Relaxed structures from a DFT study of these cases:
- Al in place of one Si atom in the top plane of the Si-terminated CoSi2(111) surface
- Al in place of one Si atom 1.5 Å below the Si-terminated CoSi2(111) surface
- Al in place of one Si atom 4.5 Å below the Si-terminated CoSi2(111) surface
- Al in place of one Si atom 6.1 Å below the Si-terminated CoSi2(111) surface

They can include metastable forms, forms that only their symmetry keeps from distorting, and reference structures, such as a clean host or a free molecule. Many lattices were held, and may come from another functional. Learned potentials proposed many of the starting structures, and made any amorphous part.

A slab (1 Al, 16 Co and 31 Si atoms), relaxed in rev-vdW-DF2 with the first 12 atoms held:
48
Lattice="7.5604 0 0 -3.7802 6.5475 0 0 0 24.3" pbc="T T F"
Si 0 2.183 5.5
Si 3.78 2.183 5.5
Si -1.89 5.456 5.5
Si 1.89 5.456 5.5
Co 1.89 1.091 6.272
Co 5.67 1.091 6.272
Co 0 4.365 6.272
Co 3.78 4.365 6.272
Si 0 0 7.043
Si 3.78 0 7.043
Si -1.89 3.274 7.043
Si 1.89 3.274 7.043
Si 1.891 1.091 8.564
Si 5.67 1.091 8.564
Si 0 4.366 8.564
Si 3.78 4.365 8.565
Co 0 0 9.365
Co 3.78 0 9.369
Co -1.89 3.274 9.365
Co 1.89 3.274 9.365
Si 0 2.182 10.109
Si 3.781 2.185 10.11
Si -1.892 5.455 10.11
Si 1.892 5.455 10.11
Si -1.888 3.273 11.677
Si 1.892 3.273 11.676
Si -3.778 6.546 11.677
Si 0.001 6.547 11.678
Co 0.002 2.181 12.426
Co 3.782 2.181 12.427
Co -1.888 5.455 12.427
Co 1.891 5.455 12.427
Si 1.898 1.087 13.212
Si 5.666 1.087 13.211
Si 0.002 4.371 13.211
Si 3.782 4.364 13.212
Si 0.002 2.181 14.724
Si 3.782 2.174 14.762
Si -1.881 5.459 14.762
Si 1.887 5.458 14.761
Co 1.857 1.111 15.509
Co 5.709 1.11 15.508
Co 0.002 4.321 15.508
Co 3.783 4.364 15.497
Si 1.909 3.282 16.219
Si 5.656 3.281 16.218
Si 3.783 6.527 16.219
Al 0.004 6.545 16.368

A slab (1 Al, 16 Co and 31 Si atoms), relaxed in rev-vdW-DF2 with the first 12 atoms held:
48
Lattice="7.5604 0 0 -3.7802 6.5475 0 0 0 24.3" pbc="T T F"
Si 0 2.183 5.5
Si 3.78 2.183 5.5
Si -1.89 5.456 5.5
Si 1.89 5.456 5.5
Co 1.89 1.091 6.272
Co 5.67 1.091 6.272
Co 0 4.365 6.272
Co 3.78 4.365 6.272
Si 0 0 7.043
Si 3.78 0 7.043
Si -1.89 3.274 7.043
Si 1.89 3.274 7.043
Si 1.891 1.095 8.565
Si 5.671 1.091 8.563
Si 0.004 4.363 8.565
Si 3.777 4.363 8.565
Co 0 0 9.361
Co 3.781 0 9.361
Co -1.89 3.273 9.361
Co 1.891 3.274 9.371
Si -0.002 2.181 10.116
Si 3.784 2.181 10.116
Si -1.889 5.456 10.085
Si 1.891 5.459 10.116
Si 3.787 0.004 11.677
Si 7.556 0.004 11.677
Si 1.891 3.274 11.687
Si 5.671 3.268 11.677
Co 0.002 2.184 12.43
Co 3.781 2.184 12.43
Co -1.889 5.457 12.377
Co 1.891 5.456 12.43
Si 1.892 1.094 13.232
Si 5.672 1.092 13.212
Si 0.003 4.365 13.231
Si 3.78 4.365 13.232
Si 0.002 2.184 14.747
Si 3.783 2.184 14.747
Si 1.892 5.458 14.747
Al -1.889 5.458 14.767
Co 5.672 1.093 15.51
Co 1.892 1.138 15.56
Co 0.04 4.344 15.56
Co 3.743 4.344 15.56
Si 3.796 0.01 16.211
Si 7.549 0.01 16.212
Si 5.672 3.26 16.211
Si 1.891 3.276 16.285

A slab (1 Al, 16 Co and 31 Si atoms), relaxed in rev-vdW-DF2 with the first 12 atoms held:
48
Lattice="7.5604 0 0 -3.7802 6.5475 0 0 0 24.3" pbc="T T F"
Si 0 2.183 5.5
Si 3.78 2.183 5.5
Si -1.89 5.456 5.5
Si 1.89 5.456 5.5
Co 1.89 1.091 6.272
Co 5.67 1.091 6.272
Co 0 4.365 6.272
Co 3.78 4.365 6.272
Si 0 0 7.043
Si 3.78 0 7.043
Si -1.89 3.274 7.043
Si 1.89 3.274 7.043
Si 1.893 1.093 8.568
Si 5.668 1.093 8.569
Si 0 4.365 8.573
Si 3.78 4.362 8.568
Co 0 0 9.323
Co 3.78 0.001 9.368
Co 1.891 3.273 9.368
Co 5.67 3.273 9.368
Si 0 2.179 10.133
Si 3.78 2.182 10.123
Si -1.892 5.457 10.133
Si 1.893 5.458 10.133
Si 3.781 0.004 11.683
Si 1.895 3.271 11.683
Si 5.667 3.27 11.683
Al -3.779 6.546 11.699
Co 3.781 2.182 12.439
Co 0.001 2.238 12.477
Co -1.841 5.427 12.477
Co 1.842 5.428 12.477
Si 1.891 1.091 13.244
Si 5.67 1.091 13.244
Si 3.781 4.363 13.244
Si 0.001 4.364 13.294
Si 0 2.182 14.788
Si 3.78 2.182 14.763
Si -1.89 5.456 14.787
Si 1.89 5.456 14.788
Co 1.893 1.092 15.552
Co 5.668 1.092 15.552
Co 0 4.364 15.584
Co 3.78 4.361 15.551
Si 3.78 0.007 16.249
Si 1.897 3.269 16.248
Si 5.664 3.27 16.248
Si -3.78 6.547 16.241

A slab (1 Al, 16 Co and 31 Si atoms), relaxed in rev-vdW-DF2 with the first 12 atoms held:
48
Lattice="7.5604 0 0 -3.7802 6.5475 0 0 0 24.3" pbc="T T F"
Si 0 2.183 5.5
Si 3.78 2.183 5.5
Si -1.89 5.456 5.5
Si 1.89 5.456 5.5
Co 1.89 1.091 6.272
Co 5.67 1.091 6.272
Co 0 4.365 6.272
Co 3.78 4.365 6.272
Si 0 0 7.043
Si 3.78 0 7.043
Si -1.89 3.274 7.043
Si 1.89 3.274 7.043
Si 1.89 1.091 8.545
Si 5.67 1.091 8.572
Si 0 4.365 8.572
Si 3.779 4.365 8.572
Co 0.044 0.026 9.356
Co 3.735 0.026 9.355
Co 1.89 3.222 9.356
Co -1.89 3.274 9.376
Si -0.006 2.186 10.139
Si 3.786 2.186 10.138
Si -1.89 5.45 10.138
Al 1.889 5.456 10.133
Si -1.89 3.274 11.696
Si 1.89 3.278 11.699
Si 0.003 6.546 11.699
Si 3.776 6.545 11.699
Co -0.005 2.185 12.453
Co 3.784 2.185 12.452
Co -1.89 5.451 12.452
Co 1.89 5.456 12.516
Si 1.89 1.091 13.225
Si 5.67 1.096 13.248
Si -0.004 4.363 13.248
Si 3.784 4.363 13.247
Si -0.004 2.184 14.774
Si 3.785 2.184 14.774
Si -1.89 5.451 14.774
Si 1.89 5.455 14.809
Co 1.89 1.091 15.524
Co 5.67 1.094 15.554
Co -0.003 4.363 15.554
Co 3.783 4.363 15.554
Si 0.007 0.003 16.224
Si 3.773 0.004 16.225
Si -1.89 3.273 16.239
Si 1.89 3.265 16.225
